Relaxed structures from a DFT study of the aqueous equilibrium [MoO2(OH)2(H2O)] ⇌ [MoO3(OH)]⁻ + H2O + H⁺

They can include metastable forms and fragments. Learned potentials proposed many of the starting structures.

A dissolved species (2 H, 1 Mo and 4 O atoms, singlet), relaxed in B3LYP-D4 in a continuum of water:
7
pbc="F F F"
Mo -0.387 0.066 0.227
O 0.199 -0.2 1.798
O -0.188 -1.48 -0.816
O 0.474 1.535 -0.558
O -2.047 0.427 0.298
H 0.552 -2.087 -0.632
H 1.397 1.738 -0.317

A dissolved species (4 H, 1 Mo and 5 O atoms, singlet), relaxed in B3LYP-D4 in a continuum of water:
10
pbc="F F F"
Mo -0.844 -0.221 -0.588
O 0.165 -0.831 -1.817
O -0.691 1.655 -0.373
O 1.342 -0.054 0.575
O -0.996 -1.379 0.906
O -2.434 -0.312 -1.182
H 0.196 2.023 -0.215
H -0.157 -1.663 1.311
H 1.36 0.503 1.371
H 2.06 0.279 0.013

A dissolved species (6 H, 1 Mo and 6 O atoms, singlet), relaxed in B3LYP-D4 in a continuum of water:
13
pbc="F F F"
Mo -0.716 0.412 -0.754
O -1.652 -0.697 -1.657
O 0.954 0.339 -1.722
O 0.369 -1.517 0.181
O 0.857 1.388 0.761
O -1.229 1.961 -1.244
O -1.623 0.33 0.95
H 1.786 1.172 0.582
H 0.708 1.182 1.698
H 0.894 -1.34 0.979
H -0.234 -2.24 0.422
H -1.558 -0.491 1.464
H 1.443 -0.498 -1.661

A dissolved species (6 H, 1 Mo and 6 O atoms, singlet), relaxed in B3LYP-D4 in a continuum of water:
13
pbc="F F F"
Mo -0.092 -1.184 -0.315
O 1.431 -1.905 -0.715
O 0.542 0.771 -1.402
O -1.57 0.432 0.465
O -1.105 -1.434 -1.697
O -0.759 -2.174 0.939
O 1.125 0.009 1.263
H -0.148 1.173 -1.956
H 0.916 1.497 -0.876
H -1.389 1.365 0.26
H -1.749 0.4 1.42
H 0.755 0.839 1.607
H 2.041 0.211 1.008

A dissolved species with 12 outer waters (28 H, 1 Mo and 17 O atoms, singlet), relaxed in B3LYP-D4 in a continuum of water:
46
pbc="F F F"
Mo -0.975 1.924 0.934
O -1.966 3.299 0.762
O -2.08 0.851 1.998
O 0.214 -0.242 0.948
O 0.43 2.464 1.744
O -0.693 1.6 -0.921
H -1.724 0.233 2.72
H -0.408 -0.998 0.785
H 0.797 -0.249 0.149
H 0.058 1.01 -1.222
O -1.244 -0.664 3.959
H -1.651 -1.543 3.923
H -0.276 -0.82 3.842
O 1.425 -0.841 3.277
H 1.84 -1.717 3.27
H 1.067 -0.704 2.36
O 1.244 -0.091 -1.538
H 2.226 -0.02 -1.661
H 0.932 -0.961 -1.878
O 2.888 1.499 2.732
H 2.544 0.628 3.027
H 2.088 1.939 2.378
O -1.988 -1.331 -3.888
H -2.619 -2.018 -4.15
H -1.33 -1.791 -3.313
O -0.14 -2.39 -2.151
H -0.606 -2.471 -1.281
H 0.246 -3.26 -2.331
O 4.655 1.357 0.656
H 4.014 1.367 1.414
H 5.479 1.006 1.025
O -3.046 0.516 -2.111
H -2.24 0.947 -1.758
H -2.707 -0.141 -2.765
O 3.919 0.235 -1.72
H 4.409 -0.596 -1.814
H 4.199 0.601 -0.841
O -1.417 -2.301 0.265
H -2.308 -1.853 0.247
H -1.509 -3.073 0.844
O -3.638 -0.793 0.233
H -3.498 -0.334 -0.634
H -3.261 -0.174 0.891
O -1.174 3.685 -2.716
H -1.178 3.273 -3.593
H -0.996 2.943 -2.098

A dissolved species with 12 outer waters (28 H, 1 Mo and 17 O atoms, singlet), relaxed in B3LYP-D4 in a continuum of water:
46
pbc="F F F"
Mo 0.663 -0.148 1.87
O 1.459 1.016 2.853
O -0.793 -0.478 2.979
O -0.712 -1.622 0.507
O 1.766 -1.448 1.733
O 0.496 0.886 0.299
H -1.635 -1 2.77
H -1.561 -1.174 0.273
H -0.286 -1.886 -0.344
H 0.576 0.544 -0.647
O -3.499 -1.02 -2.508
H -2.904 -1.807 -2.603
H -3.163 -0.372 -3.146
O 0.897 0.28 -2.225
H 0.223 0.665 -2.806
H 1.721 0.826 -2.357
O 2.661 -3.25 -0.239
H 2.4 -2.696 0.526
H 2.58 -4.164 0.076
O 2.236 3.065 -0.019
H 2.828 3.007 0.765
H 1.558 2.376 0.154
O 3.695 2.614 2.326
H 3.716 3.364 2.94
H 2.963 2.046 2.649
O -3.095 -0.307 0.095
H -2.805 0.629 0.171
H -3.286 -0.483 -0.861
O -1.924 2.206 0.537
H -2.07 2.9 -0.124
H -1.044 1.822 0.324
O -3.121 -1.586 2.512
H -3.275 -1.202 1.616
H -3.097 -2.546 2.377
O 3.124 1.789 -2.255
H 2.896 2.33 -1.454
H 3.218 2.427 -2.979
O -1.903 -3.239 -2.608
H -0.977 -3.002 -2.359
H -1.835 -3.65 -3.483
O 0.566 -2.398 -1.802
H 1.352 -2.776 -1.339
H 0.812 -1.483 -2.068
O -0.531 3.313 2.842
H 0.178 2.653 2.935
H -1.07 2.978 2.097

A dissolved species with 12 outer waters (28 H, 1 Mo and 17 O atoms, singlet), relaxed in B3LYP-D4 in a continuum of water:
46
pbc="F F F"
Mo 1.346 0.932 0.937
O 2.207 2.363 1.283
O -0.209 1.309 1.923
O -0.07 -1.019 0.422
O 2.341 -0.335 1.525
O 1.266 1.064 -0.932
H -0.975 0.682 2.136
H -0.957 -0.793 0.048
H 0.335 -1.676 -0.193
H 1.23 0.288 -1.614
O 2.872 -3.05 0.986
H 2.786 -2.094 1.185
H 2.394 -3.486 1.732
O 1.143 -0.729 -2.734
H 0.238 -0.581 -3.1
H 1.127 -1.599 -2.276
O -2.338 -0.126 2.435
H -2.623 -0.193 1.497
H -1.993 -1.018 2.647
O 1.172 -2.944 -1.098
H 1.838 -3.098 -0.371
H 0.668 -3.766 -1.188
O 2.001 3.497 -2.009
H 1.766 2.604 -1.667
H 1.628 3.524 -2.903
O -1.338 0.026 -3.692
H -2.047 -0.626 -3.585
H -1.556 0.737 -3.058
O -1.457 3.513 0.732
H -1.065 2.792 1.274
H -2.212 3.848 1.238
O 1.413 -4.063 3.107
H 1.18 -5.002 3.038
H 0.567 -3.577 2.953
O -0.86 -2.581 2.523
H -0.517 -2.067 1.748
H -1.475 -3.226 2.139
O 0.565 5.208 -0.295
H -0.138 4.644 0.089
H 1.055 4.614 -0.906
O -2.551 -0.196 -0.35
H -2.238 0.604 -0.845
H -3.086 -0.709 -0.973
O -1.391 1.962 -1.56
H -1.584 2.624 -0.858
H -0.46 1.716 -1.386

A dissolved species with 12 outer waters (28 H, 1 Mo and 17 O atoms, singlet), relaxed in B3LYP-D4 in a continuum of water:
46
pbc="F F F"
Mo -1.527 0.277 1.793
O -1.72 1.59 2.879
O -3.006 -0.769 2.226
O -1.446 -1.501 0.106
O -0.031 -0.465 2.229
O -1.489 1.266 0.215
H -2.925 -1.78 2.233
H -2.116 -1.36 -0.604
H -0.581 -1.469 -0.358
H -1.187 0.924 -0.688
O 1.018 3.946 -0.307
H 1.753 3.324 -0.086
H 0.396 3.926 0.455
O 3.138 2.193 -0.057
H 3.153 1.962 -1.015
H 2.885 1.35 0.381
O -0.698 0.54 -2.175
H 0.008 -0.121 -2.003
H -0.259 1.371 -2.482
O -0.771 4.094 1.836
H -1.08 3.259 2.241
H -0.404 4.605 2.574
O -3.093 -0.822 -2.015
H -3.216 -1.492 -2.704
H -2.327 -0.282 -2.312
O 0.522 2.9 -2.728
H 0.6 3.36 -1.847
H 0.206 3.56 -3.363
O -2.69 -3.373 2.404
H -3.057 -3.853 1.646
H -1.71 -3.456 2.311
O 2.394 -0.285 0.947
H 3.066 -0.828 1.386
H 1.595 -0.337 1.516
O 1.104 -4.015 -0.345
H 0.465 -4.608 -0.767
H 0.722 -3.817 0.542
O 0.074 -3.292 2.145
H 0.137 -2.314 2.202
H 0.582 -3.628 2.9
O 1.069 -1.398 -1.232
H 1.12 -2.369 -1.066
H 1.621 -1 -0.52
O 2.931 1.552 -2.782
H 2.072 2.025 -2.886
H 2.702 0.611 -2.824

A dissolved species with 12 outer waters (30 H, 1 Mo and 18 O atoms, singlet), relaxed in B3LYP-D4 in a continuum of water:
49
pbc="F F F"
Mo -1.389 -0.689 -0.74
O -2.369 -1.95 -1.34
O -0.077 -0.502 -2.111
O 0.174 -2.407 -0.128
O 0.287 0.568 0.33
O -2.26 0.752 -1.028
O -1.883 -0.967 1.157
H 1.171 0.129 0.251
H 0.137 0.719 1.295
H 1.075 -2.03 0.03
H -0.112 -2.848 0.708
H -1.413 -0.432 1.837
H 0.386 -1.28 -2.541
O 2.489 -1.007 0.093
H 2.977 -0.992 -0.771
H 3.154 -1.095 0.791
O 0.561 -4.525 -1.863
H 1.26 -5.087 -1.496
H 0.399 -3.836 -1.177
O 2.42 3.525 -1.577
H 1.539 3.528 -1.119
H 3.071 3.398 -0.871
O -1.182 -3.439 2.01
H -1.599 -2.559 1.837
H -0.807 -3.372 2.901
O 3.488 -0.91 -2.414
H 3.046 -0.059 -2.69
H 4.423 -0.828 -2.655
O -1.512 4.401 1.451
H -0.953 4.851 2.103
H -1.985 3.703 1.963
O -4.208 0.439 1.67
H -4.756 -0.058 2.296
H -3.453 -0.162 1.457
O -0.058 3.209 -0.58
H -0.538 3.651 0.159
H 0.033 2.273 -0.303
O -0.582 0.787 2.863
H -1.322 1.424 3.027
H -0.196 0.565 3.723
O 1.942 1.193 -3.023
H 2.118 2 -2.485
H 1.151 0.762 -2.628
O 1.315 -2.368 -3.412
H 2.196 -2.048 -3.123
H 1.168 -3.222 -2.943
O -2.761 2.394 2.89
H -3.194 2.667 3.713
H -3.371 1.732 2.467

A dissolved species with 12 outer waters (30 H, 1 Mo and 18 O atoms, singlet), relaxed in B3LYP-D4 in a continuum of water:
49
pbc="F F F"
Mo -1.034 0.364 -1.203
O -2.306 -0.549 -1.935
O 0.456 -0.157 -2.295
O -0.335 -1.521 -0.126
O 0.78 1.126 0.156
O -1.161 1.942 -1.874
O -1.865 0.645 0.49
H 1.685 0.797 -0.077
H 0.618 0.868 1.093
H 0.615 -1.77 -0.029
H -0.858 -1.894 0.625
H -1.354 0.7 1.338
H 0.715 -1.112 -2.412
O -2.05 -2.523 1.726
H -2.827 -2.345 1.133
H -2.015 -3.487 1.828
O -0.254 3.508 3.14
H 0.297 3.838 3.865
H 0.25 3.718 2.319
O -1.595 -1.088 4.038
H -1.805 -1.65 3.254
H -1.1 -1.666 4.639
O 2.475 1.564 -2.891
H 1.721 0.931 -2.794
H 2.067 2.428 -2.654
O 0.928 3.824 -2.18
H 1.081 4.017 -1.233
H 0.138 3.243 -2.158
O 1.133 -2.741 -2.702
H 0.209 -3.07 -2.603
H 1.555 -2.842 -1.827
O -0.216 0.798 2.641
H -0.644 0.169 3.271
H -0.278 1.713 3.004
O 1.12 3.809 0.705
H 2.055 3.927 0.933
H 1.031 2.847 0.497
O 2.293 -2.181 -0.18
H 2.741 -2.622 0.556
H 2.759 -1.322 -0.313
O -1.61 -3.266 -2.617
H -1.898 -2.361 -2.379
H -1.9 -3.814 -1.872
O 3.282 0.36 -0.609
H 3.179 0.851 -1.468
H 4.025 0.769 -0.142
O -3.976 -1.965 -0.111
H -4.665 -1.357 0.199
H -3.462 -1.449 -0.768

A dissolved species with 12 outer waters (30 H, 1 Mo and 18 O atoms, singlet), relaxed in B3LYP-D4 in a continuum of water:
49
pbc="F F F"
Mo 0 -0.354 -1.284
O -0.441 -1.824 -2.026
O 1.804 -0.249 -1.957
O 1.214 -1.659 0.319
O 0.996 1.396 -0.029
O -0.807 0.863 -2.187
O -1.189 -0.308 0.238
H 1.64 1.075 0.642
H 0.332 1.966 0.432
H 1.929 -1.119 0.741
H 0.634 -1.96 1.059
H -1.049 -0.899 1.016
H 2.127 -1.066 -2.434
O 3.01 0.123 1.296
H 3.632 0.37 0.565
H 3.502 0.168 2.129
O -3.609 2.833 1.296
H -3.726 2.783 2.257
H -2.642 2.983 1.165
O -2.941 -3.546 1.799
H -3.21 -4.165 2.494
H -3.672 -2.876 1.747
O 2.682 -2.468 -3.185
H 2.601 -3.088 -2.416
H 3.633 -2.393 -3.356
O 2.086 3.351 -1.702
H 2.52 4.009 -1.138
H 1.829 2.625 -1.088
O -3.819 0.339 0.078
H -3.83 1.219 0.522
H -2.862 0.092 0.077
O 4.16 0.751 -1.064
H 4.14 1.713 -1.192
H 3.294 0.438 -1.434
O -0.689 -2.152 2.193
H -1.506 -2.719 2.121
H -0.627 -1.869 3.117
O -4.892 -1.649 1.575
H -5.122 -1.277 2.44
H -4.522 -0.884 1.054
O -0.709 3.663 -1.905
H 0.272 3.737 -1.93
H -0.857 2.715 -2.107
O 2.196 -3.92 -0.934
H 2.968 -4.244 -0.446
H 1.876 -3.139 -0.423
O -0.912 3.192 0.77
H -0.55 3.935 1.277
H -0.895 3.489 -0.18

A dissolved species with 12 outer waters (30 H, 1 Mo and 18 O atoms, singlet), relaxed in B3LYP-D4 in a continuum of water:
49
pbc="F F F"
Mo -1.089 0.378 -1.108
O -1.928 -0.635 -2.225
O 0.699 0.137 -1.749
O -0.467 -1.455 0.088
O 0.113 1.36 0.714
O -1.327 1.983 -1.652
O -2.409 0.41 0.311
H 1.061 1.518 0.471
H 0.132 0.761 1.476
H 0.459 -1.707 0.361
H -1.117 -1.857 0.7
H -2.644 -0.431 0.768
H 1.099 -0.771 -1.89
O 1.782 -2.274 -2.123
H 1.935 -2.433 -1.164
H 0.939 -2.735 -2.34
O 0.715 5.043 0.802
H -0.192 4.754 0.514
H 0.894 4.532 1.605
O 2.556 1.619 -0.42
H 2.616 2.564 -0.712
H 2.03 1.136 -1.099
O 3.713 -0.166 1.284
H 3.582 0.157 2.189
H 3.366 0.554 0.703
O -2.843 -2.144 1.227
H -3.338 -2.412 0.413
H -3.358 -2.444 1.99
O -1.748 4.275 -0.055
H -2.193 3.775 0.671
H -1.569 3.58 -0.721
O 2.012 -2.212 0.634
H 2.118 -2.966 1.26
H 2.639 -1.503 0.923
O -0.754 -3.186 -2.832
H -1.123 -3.807 -2.186
H -1.203 -2.337 -2.637
O 2.506 4.251 -1.101
H 3.325 4.747 -0.956
H 1.875 4.582 -0.41
O -3.918 -2.448 -1.252
H -3.279 -1.833 -1.669
H -3.781 -3.293 -1.709
O 2.28 -4.333 2.382
H 1.458 -4.513 2.866
H 2.478 -5.165 1.924
O -2.947 2.614 1.812
H -2.408 2.551 2.616
H -2.747 1.785 1.308

A dissolved species (1 H, 1 Mo and 4 O atoms, charge -1, singlet), relaxed in B3LYP-D4 in a continuum of water:
6
pbc="F F F"
Mo 0.004 0.202 0.398
O -1.434 1.176 0.324
O -0.015 -1.14 -0.97
O 1.389 1.239 0.223
O 0.075 -0.627 1.922
H -0.019 -0.849 -1.898

A dissolved species with 12 outer waters (25 H, 1 Mo and 16 O atoms, charge -1, singlet), relaxed in B3LYP-D4 in a continuum of water:
42
pbc="F F F"
Mo -1.684 0.32 -0.775
O -3.347 0.819 -0.692
O -1.441 -0.88 -2.205
O -0.692 1.736 -0.984
O -1.26 -0.504 0.705
H -1.119 -0.567 -3.116
O 2.417 -1.777 -0.532
H 2.032 -1.547 0.348
H 1.681 -2.233 -1.005
O 0.105 -2.455 3.99
H 0.58 -1.969 3.269
H 0.342 -1.987 4.805
O -3.15 0.624 4.466
H -2.885 -0.186 3.961
H -3.755 0.3 5.149
O 1.073 1.729 -3.238
H 0.432 1.866 -2.511
H 1.829 1.285 -2.79
O -2.372 -1.578 3.007
H -1.552 -1.929 3.425
H -2.054 -1.199 2.158
O 0.255 -3.016 -1.74
H 0.434 -3.408 -2.607
H -0.381 -2.284 -1.918
O 1.171 -1.098 1.856
H 0.31 -0.853 1.443
H 1.554 -0.238 2.165
O 1.835 2.337 0.077
H 0.91 2.173 -0.21
H 2.363 1.756 -0.517
O 2.147 1.357 2.582
H 3.095 1.369 2.783
H 2.067 1.763 1.677
O 3.052 0.556 -1.69
H 2.845 -0.336 -1.291
H 3.999 0.55 -1.894
O -3.841 3.451 -1.526
H -2.976 3.751 -1.841
H -3.682 2.527 -1.233
O -0.507 -0.055 -4.497
H 0.01 -0.757 -4.921
H 0.162 0.588 -4.135

A dissolved species with 12 outer waters (25 H, 1 Mo and 16 O atoms, charge -1, singlet), relaxed in B3LYP-D4 in a continuum of water:
42
pbc="F F F"
Mo -1.016 0.788 -1.55
O -2.154 2.058 -1.186
O -1.617 -0.224 -2.994
O 0.535 1.488 -1.924
O -0.832 -0.255 -0.152
H -1.012 -1.015 -3.241
O -0.66 -4.131 -1.684
H -1.022 -3.699 -0.866
H -1.375 -4.698 -2.009
O -0.4 0.972 2.28
H -0.562 0.467 1.451
H -0.944 1.784 2.152
O 0.508 -2.956 2.379
H 1.051 -2.433 1.747
H 0.213 -2.297 3.05
O -0.435 -1.017 4.156
H -0.464 -0.231 3.555
H 0.209 -0.783 4.842
O -1.258 4.683 -1.7
H -1.958 5.267 -1.374
H -1.601 3.778 -1.54
O -1.577 -2.852 0.538
H -1.438 -1.917 0.273
H -0.895 -2.988 1.24
O 0.034 -2.164 -3.463
H 0.854 -1.765 -3.08
H -0.215 -2.89 -2.836
O 2.357 0.984 1.779
H 2.472 1.606 1.022
H 1.415 1.092 2.04
O 2.214 -0.849 -2.317
H 1.788 0.031 -2.323
H 2.169 -1.104 -1.367
O 1.693 -1.327 0.405
H 0.786 -1.024 0.177
H 2.06 -0.553 0.9
O -2.019 3.086 1.466
H -2.111 2.761 0.544
H -1.545 3.927 1.378
O 2.573 2.606 -0.461
H 2.346 3.534 -0.298
H 1.831 2.257 -1.008

A dissolved species with 12 outer waters (25 H, 1 Mo and 16 O atoms, charge -1, singlet), relaxed in B3LYP-D4 in a continuum of water:
42
pbc="F F F"
Mo 0.52 0.935 0.491
O -0.842 1.985 0.296
O 0.534 -0.38 -0.87
O 1.992 1.889 0.416
O 0.438 0.133 2.028
H 0.066 -0.19 -1.75
O 2.401 -3.667 0.947
H 1.803 -4.254 0.461
H 2.641 -2.955 0.296
O -0.839 0.05 -3.055
H -1.644 -0.46 -2.788
H -0.484 -0.412 -3.83
O 0.906 -2.449 2.922
H 0.811 -1.515 2.632
H 1.462 -2.874 2.224
O -1.585 -3.231 2.157
H -1.702 -4.174 2.344
H -0.686 -3.005 2.515
O 4.303 0.376 0.588
H 5.009 0.82 0.093
H 3.537 0.996 0.55
O -4.104 2.735 -2.578
H -3.862 2.138 -1.827
H -5.06 2.864 -2.49
O -0.369 4.913 2.158
H 0.412 4.846 1.558
H -0.232 5.739 2.645
O -1.013 -2.737 -0.503
H -1.232 -2.918 0.443
H -0.387 -1.983 -0.487
O -2.86 -1.324 -1.854
H -2.277 -1.944 -1.335
H -3.552 -1.867 -2.26
O 3.019 -1.675 -0.801
H 2.145 -1.246 -0.929
H 3.548 -0.99 -0.33
O 1.778 4.617 0.417
H 2.601 4.976 0.782
H 1.913 3.638 0.402
O -3.385 1.056 -0.517
H -3.221 0.188 -0.951
H -2.504 1.357 -0.209

A dissolved species with 12 outer waters (25 H, 1 Mo and 16 O atoms, charge -1, singlet), relaxed in B3LYP-D4 in a continuum of water:
42
pbc="F F F"
Mo -2.066 0.937 0.882
O -3.676 1.47 1.271
O -2.002 0.351 -0.896
O -0.945 2.258 1.108
O -1.642 -0.386 1.942
H -1.468 0.886 -1.6
O -5.34 -0.092 2.859
H -6.192 0.369 2.888
H -4.773 0.477 2.29
O 0.28 -2.17 -3.594
H -0.322 -2.288 -2.813
H 0.828 -2.969 -3.614
O 1.632 1.586 1.759
H 2.216 2.354 1.845
H 0.743 1.942 1.519
O 1.618 -2.634 3.274
H 1.28 -1.736 3.523
H 1.277 -3.231 3.957
O -0.142 3.87 -1.016
H -0.401 3.381 -0.203
H 0.801 4.064 -0.901
O 0.564 -0.137 3.7
H -0.269 -0.236 3.19
H 1.081 0.49 3.148
O 2.004 -0.507 -0.055
H 1.335 -1.156 0.268
H 1.924 0.259 0.556
O -1.362 -2.324 -1.424
H -1.643 -1.396 -1.26
H -0.802 -2.531 -0.649
O 0.132 -2.306 0.961
H -0.51 -1.663 1.336
H 0.651 -2.61 1.742
O 1.57 0.072 -2.669
H 1.728 -0.128 -1.708
H 1.172 -0.756 -3.038
O 3.922 0.731 -3.924
H 4.532 -0.005 -3.768
H 3.086 0.464 -3.466
O -0.632 1.667 -2.618
H 0.208 1.139 -2.667
H -0.395 2.494 -2.135

A dissolved species with 12 outer waters (25 H, 1 Mo and 16 O atoms, charge -1, singlet), relaxed in B3LYP-D4 in a continuum of water:
42
pbc="F F F"
Mo 2.117 0.208 0.52
O 1.074 1.578 0.223
O 1.862 -1.136 -0.799
O 3.768 0.721 0.469
O 1.792 -0.448 2.1
H 1.199 -0.994 -1.557
O -1.163 -3.708 0.486
H -1.584 -4.06 -0.313
H -0.19 -3.784 0.318
O -1.399 -0.963 0.727
H -1.704 -0.594 -0.131
H -1.367 -1.941 0.613
O 1.546 -3.706 0.142
H 1.697 -2.796 -0.207
H 1.896 -4.297 -0.542
O 3.642 -0.303 4.155
H 3.208 -0.688 4.931
H 2.97 -0.37 3.439
O 0.208 -0.78 -2.775
H 0.039 -1.623 -3.222
H -0.676 -0.477 -2.443
O -0.73 2.667 2.012
H -0.079 2.295 1.375
H -1.152 1.873 2.421
O -2.255 2.792 -1.895
H -2.859 3.2 -2.533
H -2.453 3.218 -1.016
O -2.63 3.893 0.533
H -1.948 3.441 1.103
H -3.484 3.659 0.927
O 4.229 -2.084 -1.966
H 3.947 -2.83 -2.516
H 3.398 -1.75 -1.564
O -2.149 0.096 -1.739
H -2.248 1.082 -1.809
H -2.957 -0.279 -2.12
O -1.874 0.355 3.014
H -1.769 -0.182 2.184
H -2.83 0.432 3.148
O 0.545 2.912 -2.184
H 0.796 2.453 -1.355
H -0.435 2.919 -2.157

A dissolved species with 12 outer waters (25 H, 1 Mo and 16 O atoms, charge -1, singlet), relaxed in B3LYP-D4 in a continuum of water:
42
pbc="F F F"
Mo 0.79 0.813 1.298
O -0.821 1.398 1.642
O 0.704 -0.745 0.263
O 1.67 2.061 0.448
O 1.607 0.428 2.784
H 0.332 -0.738 -0.696
O 3.402 1.278 -1.643
H 2.907 1.621 -0.869
H 2.725 1.281 -2.356
O -0.171 -0.789 -2.153
H 0.278 -0.058 -2.643
H -1.126 -0.544 -2.122
O 1.147 1.33 -3.307
H 1.075 1.556 -4.246
H 0.726 2.08 -2.804
O -3.32 -1.818 0.261
H -3.12 -1.306 1.092
H -2.664 -2.531 0.241
O -2.808 -0.14 -1.782
H -3.479 -0.243 -2.473
H -3.054 -0.777 -1.057
O -1.585 -1.886 4.412
H -1.163 -2.665 4.019
H -0.835 -1.312 4.711
O -2.246 2.313 -0.599
H -2.497 1.475 -1.05
H -1.815 2.017 0.233
O 0.154 3.202 -1.644
H 0.727 2.917 -0.899
H -0.749 2.922 -1.354
O 0.387 -0.153 5.162
H 0.868 0.066 4.328
H 1.062 -0.516 5.754
O 3.287 -1.356 -0.795
H 2.435 -1.288 -0.318
H 3.422 -0.436 -1.129
O 2.688 -2.812 -3.06
H 3.466 -3.359 -3.243
H 2.924 -2.305 -2.245
O -2.818 -0.355 2.471
H -2.387 -0.915 3.161
H -2.123 0.289 2.207
